Relaxed crystal structures

Cd3TeO6 (P21/c), relaxed in HSE06:
{"group": "P2_1/n", "cell": {"a": 5.5, "b": 5.64, "c": 8.102, "beta": 89.87}, "sites": [["Te", "2a", 0, 0, 0], ["Cd", "2d", 0, 0, 0.5], ["Cd", "4e", 0.5108, 0.9569, 0.2399], ["O", "4e", 0.1176, 0.0765, 0.2191], ["O", "4e", 0.7105, 0.1752, 0.0475], ["O", "4e", 0.1646, 0.2778, 0.9175]]}

Na2HfTeO6 (P21/c), relaxed in HSE06:
{"group": "P2_1/n", "cell": {"a": 5.472, "b": 5.531, "c": 7.785, "beta": 89.94}, "sites": [["Te", "2a", 0, 0, 0], ["Hf", "2d", 0, 0, 0.5], ["Na", "4e", 0.5054, 0.9741, 0.2502], ["O", "4e", 0.0722, 0.0153, 0.2395], ["O", "4e", 0.723, 0.2033, 0.0369], ["O", "4e", 0.2007, 0.2772, 0.9627]]}

Na3Lu3Te2O12 (P1), relaxed in HSE06:
{"group": "P1", "cell": {"a": 5.489, "b": 5.661, "c": 7.923, "alpha": 89.44, "beta": 89.89, "gamma": 90.3}, "sites": [["Te", "1a", 0, 0, 0], ["Te", "1a", 0.4904, 0.4933, 0.4898], ["Lu", "1a", -0.0053, 0.0014, 0.5052], ["Lu", "1a", 0.4972, 0.4866, -0.0171], ["Lu", "1a", 0.5069, 0.9281, 0.2426], ["Na", "1a", 0.9885, 0.4576, 0.2458], ["Na", "1a", 0.4881, 0.0243, 0.7422], ["Na", "1a", 0.0046, 0.535, 0.7395], ["O", "1a", 0.1123, 0.0305, 0.2325], ["O", "1a", 0.4054, 0.5383, 0.2548], ["O", "1a", 0.9105, 0.9555, 0.7717], ["O", "1a", 0.5909, 0.4624, 0.7175], ["O", "1a", 0.7104, 0.1774, 0.0588], ["O", "1a", 0.7615, 0.6982, 0.4337], ["O", "1a", 0.2936, 0.822, 0.9724], ["O", "1a", 0.2035, 0.3205, 0.5347], ["O", "1a", 0.1669, 0.2842, 0.9464], ["O", "1a", 0.3204, 0.7866, 0.5255], ["O", "1a", 0.7979, 0.7355, 0.066], ["O", "1a", 0.6599, 0.2059, 0.43]]}

Li3Lu3Te2O12 (P1), relaxed in HSE06:
{"group": "P1", "cell": {"a": 5.279, "b": 5.59, "c": 7.667, "alpha": 89.75, "beta": 91.67, "gamma": 90.98}, "sites": [["Te", "1a", 0, 0, 0], ["Te", "1a", 0.5125, 0.5256, 0.4887], ["Li", "1a", 0.0001, -0.0029, 0.4706], ["Li", "1a", 0.5042, 0.5677, 0.018], ["Li", "1a", 0.4951, 0.0602, 0.24], ["Lu", "1a", 0.982, 0.4379, 0.2514], ["Lu", "1a", 0.4803, 0.089, 0.7524], ["Lu", "1a", 0.0318, 0.5794, 0.7415], ["O", "1a", 0.1283, 0.066, 0.2274], ["O", "1a", 0.3776, 0.5704, 0.2613], ["O", "1a", 0.8693, 0.9539, 0.7632], ["O", "1a", 0.6315, 0.4611, 0.7261], ["O", "1a", 0.7087, 0.1786, 0.0463], ["O", "1a", 0.8285, 0.6845, 0.4529], ["O", "1a", 0.288, 0.8258, 0.9243], ["O", "1a", 0.2193, 0.3315, 0.5497], ["O", "1a", 0.1791, 0.2859, 0.919], ["O", "1a", 0.3362, 0.7958, 0.5746], ["O", "1a", 0.858, 0.691, 0.0486], ["O", "1a", 0.6809, 0.241, 0.419]]}

Li3Lu3Te2O12 (R3), relaxed in HSE06:
{"group": "R3", "cell": {"a": 9.011, "c": 10.573}, "sites": [["Te", "3a", 0, 0, 0], ["Te", "3a", 0, 0, 0.5163], ["Lu", "9b", 0.0435, 0.2721, 0.2179], ["Li", "9b", 0.9851, 0.7669, 0.7876], ["O", "9b", 0.0202, 0.1876, 0.4124], ["O", "9b", 0.9633, 0.8077, 0.6125], ["O", "9b", 0.1789, 0.1514, 0.1179], ["O", "9b", 0.817, 0.8436, 0.8979]]}

Li3Lu3Te2O12 (R3), relaxed in HSE06:
{"group": "R3", "cell": {"a": 5.379, "c": 28.013}, "sites": [["Te", "3a", 0, 0, 0], ["Te", "3a", 0, 0, 0.5004], ["Lu", "3a", 0, 0, 0.1413], ["Lu", "3a", 0, 0, 0.2598], ["Lu", "3a", 0, 0, 0.7429], ["Li", "3a", 0, 0, 0.3886], ["Li", "3a", 0, 0, 0.6298], ["Li", "3a", 0, 0, 0.8968], ["O", "9b", 0.9935, 0.7053, 0.0389], ["O", "9b", 0.7183, 0.7149, 0.9577], ["O", "9b", 0.9362, 0.6657, 0.5343], ["O", "9b", 0.6966, 0.7401, 0.4582]]}

Li3Lu3Te2O12 (P1), relaxed in HSE06:
{"group": "P1", "cell": {"a": 5.29, "b": 5.672, "c": 7.836, "alpha": 87.36, "beta": 90.68, "gamma": 90.54}, "sites": [["Te", "1a", 0, 0, 0], ["Te", "1a", 0.4913, 0.5275, 0.4859], ["Li", "1a", 0.0159, -0.0752, 0.4524], ["Lu", "1a", 0.4959, 0.5234, -0.014], ["Li", "1a", 0.4974, 0.0278, 0.2794], ["Lu", "1a", 0.9715, 0.4104, 0.2721], ["Lu", "1a", 0.4523, 0.0734, 0.7119], ["Li", "1a", 0.9563, 0.3604, 0.7119], ["O", "1a", 0.1387, 0.0515, 0.2204], ["O", "1a", 0.3642, 0.5444, 0.2524], ["O", "1a", 0.8411, 1.0017, 0.7816], ["O", "1a", 0.6002, 0.4616, 0.7204], ["O", "1a", 0.7308, 0.2039, 0.0777], ["O", "1a", 0.789, 0.6837, 0.4218], ["O", "1a", 0.2922, 0.8397, 0.9184], ["O", "1a", 0.1995, 0.3304, 0.5337], ["O", "1a", 0.1886, 0.2762, 0.9084], ["O", "1a", 0.3352, 0.8119, 0.5342], ["O", "1a", 0.8515, 0.7021, 0.0672], ["O", "1a", 0.6654, 0.2358, 0.4432]]}
